Relaxed structures: I-42d CuGaS2(110) on P2/c Lu2WO6(001)

2 cells of CuGaS2(110) on 2 of Lu2WO6(001), with [1-10] along [100]; the film is strained by −0.4% and −0.7% in the plane and +0.5% along its normal. The learned potential PET-MAD placed the film on the substrate, for up to three pairs of terminations. DFT then relaxed up to 6 Å on each side of the interface, with the rest of the substrate held and the rest of the film rigid, and the same atoms of each slab alone.

The strained slab of I-42d CuGaS2(110) alone (24 Cu, 24 Ga and 48 S atoms), relaxed in r2SCAN+rVV10:
96
Lattice="0 7.4543 0 -10.4172 0 0 0 0 34.56" pbc="T T F"
S -2.353 0.946 6.582
S -7.562 4.674 6.582
S -7.529 0.92 6.899
S -2.321 4.647 6.899
Cu -3.337 2.71 7.427
Ga -8.47 2.896 7.419
Cu -8.545 6.437 7.426
Ga -3.261 6.623 7.419
Cu -1.313 0.864 8.603
Cu -6.521 4.591 8.603
Ga -6.27 0.862 8.788
S -10.237 2.68 8.806
S -5.048 2.799 8.836
Ga -1.061 4.589 8.788
S -5.029 6.407 8.806
S -10.256 6.526 8.836
S -7.577 0.898 10.687
S -2.402 0.906 10.665
Cu -8.907 2.748 10.673
Ga -3.709 2.783 10.691
S -7.61 4.633 10.665
S -2.369 4.625 10.687
Ga -8.918 6.51 10.691
Cu -3.699 6.475 10.673
Cu -6.307 0.895 12.566
Ga -1.105 0.895 12.567
S -10.204 2.758 12.563
S -4.995 2.758 12.571
Ga -6.314 4.622 12.567
Cu -1.099 4.622 12.566
S -10.204 6.485 12.571
S -4.996 6.485 12.563
S -7.599 0.894 14.447
S -2.39 4.622 14.447
S -2.392 0.894 14.455
Ga -8.918 2.758 14.452
Cu -3.703 2.761 14.451
S -7.601 4.621 14.455
Cu -8.912 6.488 14.451
Ga -3.709 6.485 14.452
Ga -6.314 0.895 16.337
Cu -1.099 0.895 16.335
S -10.204 2.758 16.341
S -4.996 2.758 16.333
Cu -6.307 4.622 16.335
Ga -1.105 4.622 16.337
S -10.204 6.485 16.333
S -4.995 6.485 16.341
S -7.601 0.894 18.225
S -2.39 0.894 18.217
Cu -8.912 2.761 18.221
Ga -3.709 2.758 18.222
S -7.599 4.622 18.217
S -2.392 4.621 18.225
Ga -8.918 6.485 18.222
Cu -3.703 6.488 18.221
Cu -6.307 0.895 20.105
Ga -1.105 0.895 20.107
S -10.204 2.758 20.103
S -4.995 2.758 20.11
Ga -6.314 4.622 20.107
Cu -1.099 4.622 20.105
S -10.204 6.485 20.11
S -4.996 6.485 20.103
S -7.599 0.894 21.987
S -2.392 0.894 21.995
Ga -8.918 2.758 21.991
Cu -3.703 2.761 21.991
S -7.601 4.621 21.995
S -2.39 4.622 21.987
Cu -8.912 6.488 21.991
Ga -3.709 6.485 21.991
Ga -6.319 0.921 23.873
Cu -1.091 0.887 23.883
S -10.217 2.772 23.89
S -4.974 2.76 23.868
Cu -6.3 4.614 23.883
Ga -1.111 4.648 23.873
S -10.183 6.487 23.868
S -5.009 6.5 23.89
S -7.655 0.938 25.722
S -2.447 4.665 25.722
S -2.421 0.819 25.752
Ga -3.654 2.727 25.76
S -7.63 4.546 25.752
Ga -8.863 6.454 25.76
Cu -9.154 2.727 25.945
Cu -3.946 6.454 25.945
Cu -5.929 0.856 27.111
Ga -0.643 1.04 27.124
Cu -0.721 4.583 27.111
Ga -5.852 4.768 27.124
S -4.913 2.794 27.642
S -10.121 6.521 27.642
S -10.169 2.811 27.981
S -4.96 6.538 27.981

The interface (24 Cu, 24 Ga, 32 Lu, 96 O, 48 S and 16 W atoms), relaxed in r2SCAN+rVV10:
240
Lattice="0 7.4543 0 -10.4172 0 0 0 0 57.6" pbc="T T F"
O -8.381 0.87 6.67
O -3.172 0.87 6.67
O -10.351 6.546 7.832
O -5.143 6.546 7.832
W -9.089 0.436 8.159
W -3.881 0.436 8.159
O -9.921 2.238 8.232
O -4.712 2.238 8.232
Lu -9.206 4.472 8.157
Lu -3.997 4.472 8.157
O -7.967 6.17 8.25
O -2.759 6.17 8.25
O -7.777 0.897 9.553
O -2.568 0.897 9.553
O -5.289 4.483 9.714
O -0.08 4.483 9.714
Lu -6.498 6.3 9.752
Lu -1.29 6.3 9.752
O -7.966 4.023 9.923
O -2.757 4.023 9.923
Lu -6.154 2.369 9.958
Lu -0.946 2.369 9.958
O -10.323 0.431 10.125
O -5.114 0.431 10.125
O -9.731 2.741 11.431
O -4.522 2.741 11.431
W -9.165 4.483 11.389
W -3.957 4.483 11.389
O -7.959 6.103 11.417
O -2.751 6.103 11.417
Lu -8.83 0.678 11.656
Lu -3.621 0.678 11.656
O -5.309 5.643 11.844
O -0.101 5.643 11.844
O -7.079 2.046 12.033
O -1.87 2.046 12.033
O -8.594 4.286 13.127
O -3.386 4.286 13.127
O -10.252 0.738 13.312
O -5.043 0.738 13.312
Lu -6.849 5.606 13.416
Lu -1.641 5.606 13.416
O -7.62 0.177 13.685
O -2.411 0.177 13.685
W -6.485 1.838 13.782
W -1.277 1.838 13.782
O -5.936 3.596 13.783
O -0.727 3.596 13.783
O -7.913 2.248 15.038
O -2.705 2.248 15.038
O -5.394 5.966 14.993
O -0.185 5.966 14.993
Lu -9.175 0.15 15.254
Lu -3.966 0.15 15.254
Lu -9.46 3.877 15.254
Lu -4.252 3.877 15.254
O -5.394 1.788 15.514
O -0.185 1.788 15.514
O -7.913 5.506 15.469
O -2.705 5.506 15.469
O -5.936 4.158 16.724
O -0.727 4.158 16.724
W -6.485 5.916 16.725
W -1.277 5.916 16.725
O -7.62 0.123 16.822
O -2.411 0.123 16.822
Lu -6.849 2.148 17.091
Lu -1.641 2.148 17.091
O -10.252 7.016 17.195
O -5.043 7.016 17.195
O -8.594 3.468 17.38
O -3.386 3.468 17.38
O -7.032 5.717 18.492
O -1.823 5.717 18.492
O -5.374 2.169 18.677
O -0.165 2.169 18.677
Lu -8.777 7.037 18.781
Lu -3.568 7.037 18.781
O -8.006 1.608 19.05
O -2.797 1.608 19.05
W -9.141 3.269 19.148
W -3.932 3.269 19.148
O -9.69 5.027 19.148
O -4.481 5.027 19.148
O -7.712 3.679 20.403
O -2.504 3.679 20.403
O -10.232 7.397 20.358
O -5.023 7.397 20.358
Lu -6.451 1.581 20.619
Lu -1.242 1.581 20.619
Lu -6.166 5.308 20.619
Lu -0.957 5.308 20.619
O -7.712 6.937 20.834
O -2.504 6.937 20.834
O -10.232 3.219 20.879
O -5.023 3.219 20.879
O -9.69 5.589 22.09
O -4.481 5.589 22.09
W -9.141 7.347 22.09
W -3.932 7.347 22.09
O -8.006 1.554 22.187
O -2.797 1.554 22.187
Lu -8.777 3.579 22.456
Lu -3.568 3.579 22.456
O -5.374 0.992 22.56
O -0.165 0.992 22.56
O -7.032 4.899 22.745
O -1.823 4.899 22.745
O -8.588 7.125 23.836
O -3.333 7.171 23.851
O -10.323 3.476 24.042
Lu -6.871 1.077 24.116
O -5.088 3.593 24.064
Lu -1.554 1.071 24.203
O -7.68 3.089 24.438
O -5.992 6.532 24.398
O -2.468 3.068 24.454
W -6.487 4.737 24.493
W -1.253 4.7 24.506
O -0.725 6.438 24.485
O -5.359 1.413 25.738
O -0.064 1.153 25.769
Lu -4.332 6.882 25.791
O -7.79 5.067 25.862
O -2.592 5.117 25.87
O -7.834 0.883 26.079
Lu -9.262 2.845 26.073
Lu -3.995 3.185 26.076
O -5.245 4.953 26.102
Lu -9.414 6.702 26.053
O -2.715 1.009 26.237
O -0.031 4.675 26.172
W -6.561 1.429 27.413
O -5.753 3.046 27.499
O -0.78 6.809 27.537
O -5.789 7.12 27.456
W -1.456 1.051 27.641
O -0.657 2.695 27.627
Lu -6.673 5.196 27.735
Lu -1.423 4.708 27.791
O -8.091 2.397 27.994
O -3.189 3.576 28.081
O -8.386 6.415 28.112
O -2.663 0.953 28.893
Ga -3.962 2.964 29.64
S -5.535 1.311 29.751
Cu -8.959 2.913 29.801
Ga -9.171 6.526 29.771
S -10.293 1.049 29.884
S -10.392 4.677 29.969
S -5.244 4.932 29.988
Cu -4.377 6.98 30.317
S -2.697 2.935 31.587
Ga -1.325 1.112 31.656
Cu -1.39 4.785 31.743
S -7.873 6.703 31.694
S -2.642 6.689 31.702
Cu -6.541 1.079 31.771
S -7.819 2.963 31.763
Ga -6.577 4.856 31.833
Cu -3.898 2.97 33.54
S -5.227 1.115 33.604
S -0.075 1.118 33.581
Ga -9.175 2.977 33.601
S -5.218 4.823 33.648
S -0.061 4.852 33.599
Cu -9.165 6.718 33.584
Ga -3.926 6.698 33.605
Ga -6.545 1.115 35.48
Cu -1.343 1.114 35.478
S -7.863 2.979 35.483
S -2.654 2.979 35.475
Cu -6.551 4.841 35.478
Ga -1.336 4.842 35.48
S -7.863 6.706 35.475
S -2.655 6.706 35.483
S -5.258 1.115 37.367
S -0.051 1.115 37.359
Cu -9.155 2.976 37.363
Ga -3.941 2.979 37.364
S -5.26 4.842 37.359
S -0.049 4.842 37.367
Ga -9.149 6.706 37.364
Cu -3.947 6.703 37.363
Cu -6.551 1.114 39.248
Ga -1.336 1.115 39.249
S -7.863 2.979 39.245
Ga -6.545 4.842 39.249
Cu -1.343 4.841 39.248
S -2.654 6.706 39.245
S -2.655 2.979 39.253
S -7.863 6.706 39.253
S -5.26 1.115 41.129
S -0.049 1.115 41.137
Ga -9.149 2.979 41.134
Cu -3.947 2.976 41.133
S -5.258 4.842 41.137
S -0.051 4.842 41.129
Cu -9.155 6.703 41.133
Ga -3.941 6.706 41.134
Ga -6.545 1.115 43.019
Cu -1.343 1.114 43.017
S -7.863 2.979 43.022
S -2.654 2.979 43.015
Cu -6.551 4.841 43.017
Ga -1.336 4.842 43.019
S -7.863 6.706 43.015
S -2.655 6.706 43.022
S -5.258 1.115 44.907
S -0.051 1.115 44.899
Cu -9.155 2.976 44.903
Ga -3.941 2.979 44.903
S -5.26 4.842 44.899
S -0.049 4.842 44.907
Ga -9.149 6.706 44.903
Cu -3.947 6.703 44.903
Cu -6.559 1.122 46.795
Ga -1.33 1.088 46.785
S -7.885 2.977 46.78
S -2.641 2.964 46.802
Ga -6.539 4.816 46.785
Cu -1.35 4.849 46.795
S -7.85 6.691 46.802
S -2.676 6.704 46.78
S -10.412 1.071 48.634
S -5.203 4.799 48.634
S -5.229 1.191 48.664
Ga -9.204 3.01 48.672
S -0.02 4.918 48.664
Ga -3.996 6.737 48.672
Cu -3.704 3.009 48.858
Cu -8.913 6.737 48.858
Ga -7.007 0.969 50.036
Cu -1.721 1.154 50.023
Ga -1.798 4.696 50.036
Cu -6.929 4.881 50.023
S -7.946 2.942 50.555
S -2.737 6.67 50.555
S -2.69 2.926 50.893
S -7.898 6.653 50.893
